Relaxed surfaces of ZrV17B36 (P6/mmm)

Miller indices refer to the conventional cell with roughly a = 5.2 Å, c = 18.2 Å. A slab's termination, or an adsorbate's site, needn't be the most stable one. Unless it was free, the lattice is the bulk crystal's, which may come from another functional.

A (0001) slab (36 B, 17 V and 1 Zr atoms), relaxed in PBEsol with the first 27 atoms held:
54
Lattice="5.1816 0 0 -2.5908 4.4874 0 0 0 31.5202" pbc="T T F"
B 1.727 0 12.094
B 3.455 0 12.094
B -0.863 1.495 12.094
B 0.863 1.495 12.094
B -1.727 2.992 12.094
B 1.727 2.992 12.094
V 0 0 13.583
V 2.591 1.496 13.583
V 0 2.992 13.583
B 1.728 0 15.074
B 3.454 0 15.074
B -0.864 1.496 15.074
B 0.864 1.496 15.074
B -1.727 2.991 15.074
B 1.727 2.991 15.074
V 0 0 16.566
V 2.591 1.496 16.566
V 0 2.992 16.566
B 1.728 0 18.057
B 3.454 0 18.057
B -0.864 1.496 18.057
B 0.864 1.496 18.057
B -1.727 2.991 18.057
B 1.727 2.991 18.057
V 0 0 19.548
V 2.591 1.496 19.549
V 0 2.992 19.549
Zr 0 0 7.348
V 2.591 1.496 7.77
V 0 2.992 7.77
B 1.728 0 9.085
B 3.453 0 9.085
B -0.864 1.497 9.085
B 0.864 1.497 9.085
B -1.727 2.991 9.085
B 1.727 2.991 9.085
V 0 0 10.609
V 2.591 1.496 10.633
V 0 2.992 10.633
B 1.727 0 21.052
B 3.454 0 21.052
B -0.864 1.496 21.052
B 0.864 1.496 21.052
B -1.727 2.992 21.052
B 1.727 2.992 21.052
V 0 0 22.506
V 2.591 1.496 22.505
V 0 2.992 22.505
B 1.727 0 24.024
B 3.455 0 24.024
B -0.863 1.496 24.024
B 0.863 1.496 24.024
B -1.727 2.992 24.024
B 1.727 2.992 24.024

A (10-13) slab (108 B, 51 V and 3 Zr atoms), relaxed in PBEsol with the first 63 atoms held:
162
Lattice="5.1816 0 0 2.5908 22.5828 0 0 0 25.5807" pbc="T T F"
B 0.864 1.623 10.838
B 4.318 1.623 10.838
B 1.727 9.085 10.79
B 3.454 9.085 10.79
B 4.31 16.751 10.875
B 6.053 16.751 10.875
V 2.591 6.998 11.103
Zr 5.182 14.558 11.127
V 2.591 22.117 11.15
B 1.727 4.909 11.415
B 3.455 4.909 11.415
B 4.31 12.364 11.378
B 6.053 12.364 11.378
B 3.454 20.03 11.463
B 6.909 20.03 11.463
V 2.591 2.82 11.727
V 5.182 10.271 11.67
V 2.591 17.952 11.784
B 1.728 0.731 12.039
B 3.454 0.731 12.039
B 4.318 8.194 11.991
B 6.046 8.194 11.991
B 3.438 15.851 12.087
B 6.925 15.851 12.087
V 5.182 6.107 12.304
V 2.591 13.666 12.327
V 5.182 21.225 12.351
B 0.864 4.018 12.616
B 4.318 4.018 12.616
B 1.719 11.489 12.557
B 3.462 11.489 12.557
B 4.318 19.138 12.665
B 6.045 19.138 12.665
V 5.182 1.929 12.928
V 2.591 9.39 12.879
V 5.182 17.05 12.977
B 1.727 7.303 13.191
B 3.454 7.303 13.191
B 3.455 22.422 13.24
B 6.909 22.422 13.24
B 4.31 14.951 13.299
B 6.053 14.951 13.299
V 2.591 5.215 13.505
V 5.182 12.774 13.528
V 2.591 20.333 13.552
B 1.728 3.126 13.817
B 3.454 3.126 13.817
B 4.334 10.589 13.769
B 6.029 10.589 13.769
B 3.455 18.246 13.865
B 6.908 18.246 13.865
V 2.591 1.037 14.129
V 5.182 8.488 14.072
V 2.591 16.169 14.186
B 0.863 6.41 14.393
B 4.318 6.41 14.393
B 4.318 21.531 14.441
B 6.045 21.531 14.441
B 1.719 14.076 14.478
B 3.462 14.076 14.478
V 5.182 4.323 14.706
Zr 2.591 11.883 14.729
V 5.182 19.442 14.753
Zr 2.591 17.256 7.448
V 5.182 9.555 7.701
V 2.591 2.088 7.751
B 4.348 7.607 7.839
B 6.015 7.607 7.839
B 1.758 0.138 7.889
B 3.424 0.138 7.889
B 1.753 15.132 7.853
B 3.428 15.132 7.853
V 5.182 5.47 8.297
B 1.733 10.86 8.332
B 3.448 10.86 8.332
V 2.591 12.968 8.252
B 0.858 3.382 8.382
B 4.323 3.382 8.382
V 5.182 20.606 8.351
B 4.338 18.531 8.453
B 6.025 18.531 8.453
V 5.182 1.277 8.817
V 2.591 8.744 8.766
B 4.319 14.128 8.846
B 6.045 14.128 8.846
V 5.182 16.335 8.82
B 1.735 6.626 8.88
B 3.447 6.626 8.88
B 3.446 21.746 8.932
B 6.918 21.746 8.932
V 5.182 12.062 9.32
V 2.591 4.582 9.365
V 2.591 19.702 9.42
B 1.718 2.524 9.641
B 3.463 2.524 9.641
B 4.31 9.991 9.588
B 6.054 9.991 9.588
B 3.458 17.615 9.643
B 6.905 17.615 9.643
V 2.591 0.433 10.002
V 5.182 7.892 9.953
V 2.591 15.484 9.973
B 0.874 5.805 10.211
B 4.308 5.805 10.211
B 1.737 13.272 10.171
B 3.445 13.272 10.171
B 4.308 20.929 10.262
B 6.056 20.929 10.262
V 5.182 3.717 10.53
V 2.591 11.174 10.474
V 5.182 18.84 10.566
B 0.87 2.243 15.044
B 4.312 2.243 15.044
B 1.709 9.687 15.017
B 3.472 9.687 15.017
B 4.312 17.359 15.097
B 6.052 17.359 15.097
V 2.591 7.606 15.237
V 5.182 0.149 15.276
V 5.182 15.269 15.328
B 1.715 5.526 15.589
B 3.467 5.526 15.589
B 3.467 20.642 15.634
B 6.897 20.642 15.634
B 4.327 13.168 15.674
B 6.037 13.168 15.674
V 2.591 3.442 15.848
V 5.182 10.963 15.86
V 2.591 18.552 15.901
B 1.737 1.39 16.35
B 3.445 1.39 16.35
B 4.33 8.864 16.325
B 6.034 8.864 16.325
V 5.182 6.779 16.429
B 3.445 16.492 16.406
B 6.918 16.492 16.406
V 2.591 14.41 16.521
V 5.182 21.896 16.475
B 0.85 4.725 16.946
B 4.331 4.725 16.946
V 5.182 2.596 17.015
V 2.591 10.081 17.014
B 1.731 12.304 17.022
B 3.451 12.304 17.022
B 4.331 19.837 16.993
B 6.032 19.837 16.993
V 5.182 17.701 17.07
B 0.83 0.445 17.41
B 4.352 0.445 17.41
B 1.761 7.912 17.375
B 3.42 7.912 17.375
V 2.591 5.876 17.494
B 4.352 15.531 17.459
B 6.012 15.531 17.459
V 2.591 20.992 17.537
V 5.182 13.479 17.583
B 1.79 3.77 17.916
B 3.392 3.77 17.916
B 4.385 11.32 17.952
B 5.978 11.32 17.952
B 3.392 18.889 17.968
B 6.971 18.889 17.968

A (10-12) slab (108 B, 51 V and 3 Zr atoms), relaxed in PBEsol with the first 60 atoms held:
162
Lattice="5.1816 0 0 0 20.2311 0 0 0 27.1191" pbc="T T F"
V 0 5.471 11.539
V 2.591 8.807 11.522
V 0 12.129 11.497
V 2.591 15.586 11.539
V 2.591 2.134 11.556
V 0 19.032 11.576
B 1.727 0.136 12.237
B 3.455 0.136 12.237
B 0.864 3.471 12.218
B 4.318 3.471 12.218
B 1.727 6.807 12.201
B 3.455 6.807 12.201
B 0.864 10.142 12.182
B 4.318 10.142 12.182
B 1.719 13.485 12.153
B 3.462 13.485 12.153
B 0.872 17.024 12.267
B 4.31 17.024 12.267
V 2.591 11.477 12.843
V 0 1.471 12.897
V 2.591 4.807 12.88
V 0 8.144 12.863
V 0 14.923 12.88
V 2.591 18.38 12.922
B 0.864 6.144 13.541
B 4.318 6.144 13.541
B 1.727 9.478 13.523
B 3.454 9.478 13.523
B 0.848 12.815 13.506
B 4.334 12.815 13.506
B 1.728 2.807 13.559
B 3.454 2.807 13.559
B 1.719 16.373 13.582
B 3.462 16.373 13.582
B 0.863 19.704 13.577
B 4.318 19.704 13.577
V 2.591 0.806 14.238
V 0 4.144 14.22
V 2.591 7.481 14.203
V 0 10.802 14.178
Zr 2.591 14.259 14.22
V 0 17.717 14.263
B 0.864 2.143 14.9
B 4.318 2.143 14.9
B 1.728 5.48 14.882
B 3.454 5.48 14.882
B 0.863 8.814 14.864
B 4.318 8.814 14.864
B 1.719 12.145 14.859
B 3.462 12.145 14.859
B 0.848 15.703 14.935
B 4.334 15.703 14.935
B 1.727 19.04 14.918
B 3.454 19.04 14.918
V 0 6.816 15.543
V 2.591 10.138 15.519
V 0 0.143 15.578
V 2.591 3.48 15.561
V 0 13.596 15.561
V 2.591 17.041 15.597
V 0 10.757 7.736
V 0 4.085 7.777
V 0 17.577 7.767
B 1.736 12.049 8.135
B 3.445 12.049 8.135
B 0.843 15.579 8.098
B 4.339 15.579 8.098
B 0.831 2.154 8.227
B 4.35 2.154 8.227
B 1.737 5.378 8.184
B 3.445 5.378 8.184
B 0.831 8.824 8.196
B 4.35 8.824 8.196
B 1.742 18.924 8.186
B 3.439 18.924 8.186
V 2.591 3.414 8.943
V 0 6.768 8.937
V 2.591 10.086 8.905
V 0 13.451 8.885
V 2.591 16.907 8.899
V 0 0.095 8.955
B 1.744 14.779 9.342
B 3.438 14.779 9.342
B 1.733 1.401 9.442
B 3.449 1.401 9.442
B 1.732 8.075 9.415
B 3.45 8.075 9.415
B 0.872 11.47 9.52
B 4.31 11.47 9.52
B 0.872 4.792 9.564
B 4.309 4.792 9.564
B 0.885 18.364 9.564
B 4.297 18.364 9.564
V 2.591 12.807 10.12
V 2.591 6.123 10.188
V 0 9.469 10.236
Zr 0 16.243 10.233
V 2.591 19.688 10.206
V 0 2.797 10.272
B 0.872 7.471 10.842
B 4.31 7.471 10.842
B 1.731 10.789 10.846
B 3.451 10.789 10.846
B 0.885 14.136 10.802
B 4.296 14.136 10.802
B 0.871 0.796 10.87
B 4.31 0.796 10.87
B 1.731 4.111 10.885
B 3.451 4.111 10.885
B 1.745 17.678 10.916
B 3.437 17.678 10.916
B 1.731 1.504 16.229
B 3.451 1.504 16.229
B 0.872 4.806 16.233
B 4.31 4.806 16.233
B 1.731 8.157 16.191
B 3.45 8.157 16.191
B 0.871 11.521 16.248
B 4.311 11.521 16.248
B 1.722 15.05 16.285
B 3.46 15.05 16.285
B 0.87 18.383 16.271
B 4.311 18.383 16.271
V 0 2.817 16.843
V 0 9.471 16.809
V 2.591 6.14 16.881
V 0 16.395 16.886
V 2.591 19.733 16.921
V 2.591 12.939 16.953
B 0.873 7.461 17.508
B 4.309 7.461 17.508
B 0.873 0.829 17.551
B 4.309 0.829 17.551
B 1.737 10.831 17.634
B 3.445 10.831 17.634
B 0.872 14.373 17.588
B 4.31 14.373 17.588
B 1.733 4.202 17.662
B 3.448 4.202 17.662
B 1.734 17.799 17.694
B 3.448 17.799 17.694
V 0 5.493 18.135
V 2.591 8.803 18.131
V 2.591 2.199 18.17
V 2.591 15.807 18.204
V 0 19.095 18.175
Zr 0 12.284 18.452
B 0.843 9.994 18.832
B 4.339 9.994 18.832
B 1.737 0.236 18.929
B 3.444 0.236 18.929
B 0.831 3.46 18.885
B 4.35 3.46 18.885
B 1.736 6.845 18.88
B 3.445 6.845 18.88
B 0.831 17.073 18.918
B 4.35 17.073 18.918
B 1.758 13.92 19.011
B 3.424 13.92 19.011
V 0 1.53 19.339
V 0 8.113 19.312
V 0 15.157 19.367

A (10-10) slab (108 B, 51 V and 3 Zr atoms), relaxed in PBEsol with the first 54 atoms held:
162
Lattice="5.1816 0 0 0 18.1315 0 0 0 26.9668" pbc="T T F"
V 0 0 11.988
B 1.719 1.611 12.002
B 3.462 1.611 12.002
V 0 3.118 11.988
B 1.727 4.594 11.987
B 3.454 4.594 11.987
V 0 6.083 11.988
B 1.727 7.574 11.988
B 3.455 7.574 11.988
V 0 9.066 11.988
B 1.727 10.557 11.988
B 3.455 10.557 11.988
V 0 12.049 11.988
B 1.727 13.537 11.987
B 3.454 13.537 11.987
V 0 15.014 11.988
B 1.719 16.52 12.002
B 3.462 16.52 12.002
V 2.591 0 13.484
B 0.872 1.611 13.47
B 4.31 1.611 13.47
V 2.591 3.118 13.484
B 0.863 4.594 13.484
B 4.318 4.594 13.484
V 2.591 6.083 13.484
B 0.864 7.574 13.483
B 4.318 7.574 13.483
V 2.591 9.066 13.484
B 0.864 10.557 13.483
B 4.318 10.557 13.483
V 2.591 12.049 13.484
B 0.863 13.537 13.484
B 4.318 13.537 13.484
V 2.591 15.014 13.484
B 0.872 16.52 13.47
B 4.31 16.52 13.47
Zr 0 0 14.979
B 1.743 1.611 14.979
B 3.438 1.611 14.979
V 0 3.104 14.979
B 1.727 4.594 14.979
B 3.455 4.594 14.979
V 0 6.083 14.979
B 1.728 7.574 14.979
B 3.454 7.574 14.979
V 0 9.066 14.979
B 1.728 10.557 14.979
B 3.454 10.557 14.979
V 0 12.048 14.979
B 1.727 13.537 14.979
B 3.455 13.537 14.979
V 0 15.027 14.979
B 1.743 16.52 14.979
B 3.438 16.52 14.979
B 0.841 1.556 7.472
B 4.34 1.556 7.472
B 0.847 4.591 7.488
B 4.335 4.591 7.488
B 0.845 7.576 7.495
B 4.337 7.576 7.495
B 0.845 10.556 7.495
B 4.337 10.556 7.495
B 0.847 13.541 7.488
B 4.335 13.541 7.488
B 0.841 16.576 7.472
B 4.34 16.576 7.472
V 2.591 0 7.632
V 2.591 3.082 7.626
V 2.591 6.081 7.647
V 2.591 12.05 7.647
V 2.591 15.049 7.626
V 2.591 9.066 7.651
V 0 0 8.984
B 1.709 1.585 8.953
B 3.473 1.585 8.953
V 0 3.09 8.992
B 1.72 4.578 8.983
B 3.461 4.578 8.983
V 0 6.078 9.024
B 1.719 7.571 8.992
B 3.463 7.571 8.992
V 0 9.066 9.03
B 1.719 10.56 8.992
B 3.463 10.56 8.992
V 0 12.054 9.024
B 1.72 13.553 8.983
B 3.461 13.553 8.983
V 0 15.042 8.992
B 1.709 16.546 8.953
B 3.473 16.546 8.953
Zr 2.591 0 10.504
B 0.849 1.609 10.489
B 4.333 1.609 10.489
V 2.591 3.089 10.492
B 0.865 4.586 10.492
B 4.317 4.586 10.492
V 2.591 6.076 10.496
B 0.865 7.572 10.499
B 4.317 7.572 10.499
V 2.591 9.066 10.502
B 0.865 10.56 10.499
B 4.317 10.56 10.499
V 2.591 12.055 10.496
B 0.865 13.546 10.492
B 4.317 13.546 10.492
V 2.591 15.043 10.492
B 0.849 16.522 10.489
B 4.333 16.522 10.489
V 2.591 0 16.509
B 0.878 1.591 16.505
B 4.304 1.591 16.505
V 2.591 3.101 16.473
B 0.864 4.592 16.465
B 4.317 4.592 16.465
V 2.591 6.085 16.463
B 0.865 7.575 16.467
B 4.317 7.575 16.467
V 2.591 9.066 16.465
B 0.865 10.557 16.467
B 4.317 10.557 16.467
V 2.591 12.046 16.463
B 0.864 13.54 16.465
B 4.317 13.54 16.465
V 2.591 15.03 16.473
B 0.878 16.541 16.505
B 4.304 16.541 16.505
V 0 3.104 17.94
V 0 6.085 17.934
V 0 9.066 17.938
V 0 12.047 17.934
V 0 15.027 17.94
V 0 0 17.987
B 1.722 1.564 18.006
B 3.459 1.564 18.006
B 1.718 4.595 17.968
B 3.464 4.595 17.968
B 1.719 7.575 17.972
B 3.462 7.575 17.972
B 1.719 10.556 17.972
B 3.462 10.556 17.972
B 1.718 13.536 17.968
B 3.464 13.536 17.968
B 1.722 16.567 18.006
B 3.459 16.567 18.006
V 2.591 3.12 19.307
V 2.591 6.084 19.315
V 2.591 9.066 19.315
V 2.591 12.048 19.315
V 2.591 15.012 19.307
B 0.829 1.701 19.48
B 4.353 1.701 19.48
B 0.846 4.597 19.47
B 4.336 4.597 19.47
B 0.846 7.571 19.468
B 4.336 7.571 19.468
B 0.846 10.561 19.468
B 4.336 10.561 19.468
B 0.846 13.535 19.47
B 4.336 13.535 19.47
B 0.829 16.43 19.48
B 4.353 16.43 19.48
Zr 2.591 0 19.666
